Relaxed crystal structures

La2Rh2Br (P63/mmc), relaxed in r2SCAN+rVV10:
{"group": "P6_3/mmc", "cell": {"a": 4.277, "c": 16.759}, "sites": [["La", "4e", 0, 0, 0.1118], ["Rh", "4f", "1/3", "2/3", 0.5011], ["Br", "2c", "1/3", "2/3", 0.25]]}

LaRh2As2 (P4/nmm), relaxed in r2SCAN+rVV10:
{"group": "P4/nmm", "origin": 2, "cell": {"a": 4.329, "c": 9.838}, "sites": [["La", "2c", 0.25, 0.25, 0.2551], ["Rh", "2a", 0.75, 0.25, 0], ["Rh", "2c", 0.25, 0.25, 0.6159], ["As", "2b", 0.75, 0.25, 0.5], ["As", "2c", 0.25, 0.25, 0.8658]]}

LaNi2Sn2 (P4/nmm), relaxed in r2SCAN+rVV10:
{"group": "P4/nmm", "origin": 2, "cell": {"a": 4.45, "c": 10.124}, "sites": [["La", "2c", 0.25, 0.25, 0.2396], ["Ni", "2a", 0.75, 0.25, 0], ["Ni", "2c", 0.25, 0.25, 0.6266], ["Sn", "2b", 0.75, 0.25, 0.5], ["Sn", "2c", 0.25, 0.25, 0.8764]]}

LaNi2Si2 (I4/mmm), relaxed in r2SCAN+rVV10:
{"group": "I4/mmm", "cell": {"a": 4.091, "c": 9.638}, "sites": [["La", "2a", 0, 0, 0], ["Ni", "4d", 0, 0.5, 0.25], ["Si", "4e", 0, 0, 0.365]]}

LaNi2Ge2 (I4/mmm), relaxed in r2SCAN+rVV10:
{"group": "I4/mmm", "cell": {"a": 4.172, "c": 9.838}, "sites": [["La", "2a", 0, 0, 0], ["Ni", "4d", 0, 0.5, 0.25], ["Ge", "4e", 0, 0, 0.364]]}

LaNi2Si2 (P4/nmm), relaxed in r2SCAN+rVV10:
{"group": "P4/nmm", "origin": 2, "cell": {"a": 4.055, "c": 9.691}, "sites": [["La", "2c", 0.25, 0.25, 0.2522], ["Ni", "2a", 0.75, 0.25, 0], ["Ni", "2c", 0.25, 0.25, 0.6219], ["Si", "2b", 0.75, 0.25, 0.5], ["Si", "2c", 0.25, 0.25, 0.8776]]}

La2Ru2Rh (Cmce), relaxed in r2SCAN+rVV10:
{"group": "Cmce", "cell": {"a": 4.842, "b": 10.326, "c": 8.64}, "sites": [["La", "8f", 0, 0.1493, 0.406], ["Rh", "4a", 0, 0, 0], ["Ru", "8e", 0.25, 0.4002, 0.25]]}

La2Rh3 (Cmce), relaxed in r2SCAN+rVV10:
{"group": "Cmce", "cell": {"a": 5.579, "b": 9.588, "c": 7.834}, "sites": [["La", "8f", 0, 0.1536, 0.3996], ["Rh", "4a", 0, 0, 0], ["Rh", "8e", 0.25, 0.3903, 0.25]]}

LaNi2Si2 (I4/mmm), relaxed in r2SCAN+rVV10:
{"group": "I4/mmm", "cell": {"a": 4.026, "c": 9.909}, "sites": [["La", "2a", 0, 0, 0], ["Si", "4d", 0, 0.5, 0.25], ["Ni", "4e", 0, 0, 0.3668]]}

LaTh2Ni2 (Cmmm), relaxed in r2SCAN+rVV10:
{"group": "Cmmm", "cell": {"a": 3.945, "b": 16.847, "c": 3.681}, "sites": [["La", "2a", 0, 0, 0], ["Th", "4j", 0, 0.3444, 0.5], ["Ni", "4i", 0, 0.2016, 0]]}

La2Ni2As (Cmcm), relaxed in r2SCAN+rVV10:
{"group": "Cmcm", "cell": {"a": 4.137, "b": 25.001, "c": 4.181}, "sites": [["La", "4c", 0, 0.4329, 0.25], ["La", "4c", 0, 0.6997, 0.25], ["Ni", "4c", 0, 0.0201, 0.25], ["Ni", "4c", 0, 0.1145, 0.25], ["As", "4c", 0, 0.8336, 0.25]]}

La2Ni2As (Cmcm), relaxed in r2SCAN+rVV10:
{"group": "Cmcm", "cell": {"a": 4.084, "b": 26.193, "c": 4.05}, "sites": [["La", "4c", 0, 0.4336, 0.25], ["La", "4c", 0, 0.7, 0.25], ["Ni", "4c", 0, 0.0235, 0.25], ["As", "4c", 0, 0.115, 0.25], ["Ni", "4c", 0, 0.8309, 0.25]]}

La5Ni2Rh3 (Immm), relaxed in r2SCAN+rVV10:
{"group": "Immm", "cell": {"a": 3.965, "b": 28.491, "c": 4.154}, "sites": [["La", "2a", 0, 0, 0], ["La", "4g", 0, 0.401, 0], ["La", "4h", 0, 0.2939, 0.5], ["Rh", "2d", 0.5, 0, 0.5], ["Rh", "4h", 0, 0.1844, 0.5], ["Ni", "4g", 0, 0.1225, 0]]}

La5Ni2Ir3 (Immm), relaxed in r2SCAN+rVV10:
{"group": "Immm", "cell": {"a": 4.036, "b": 28.52, "c": 4.17}, "sites": [["La", "2a", 0, 0, 0], ["La", "4g", 0, 0.401, 0], ["La", "4h", 0, 0.2917, 0.5], ["Ir", "2d", 0.5, 0, 0.5], ["Ir", "4h", 0, 0.1818, 0.5], ["Ni", "4g", 0, 0.1266, 0]]}

La5Ni2Ir3 (Immm), relaxed in PBEsol:
{"group": "Immm", "cell": {"a": 3.993, "b": 28.184, "c": 4.16}, "sites": [["La", "2a", 0, 0, 0], ["La", "4g", 0, 0.4005, 0], ["La", "4h", 0, 0.2918, 0.5], ["Ir", "2d", 0.5, 0, 0.5], ["Ir", "4h", 0, 0.1824, 0.5], ["Ni", "4g", 0, 0.1256, 0]]}
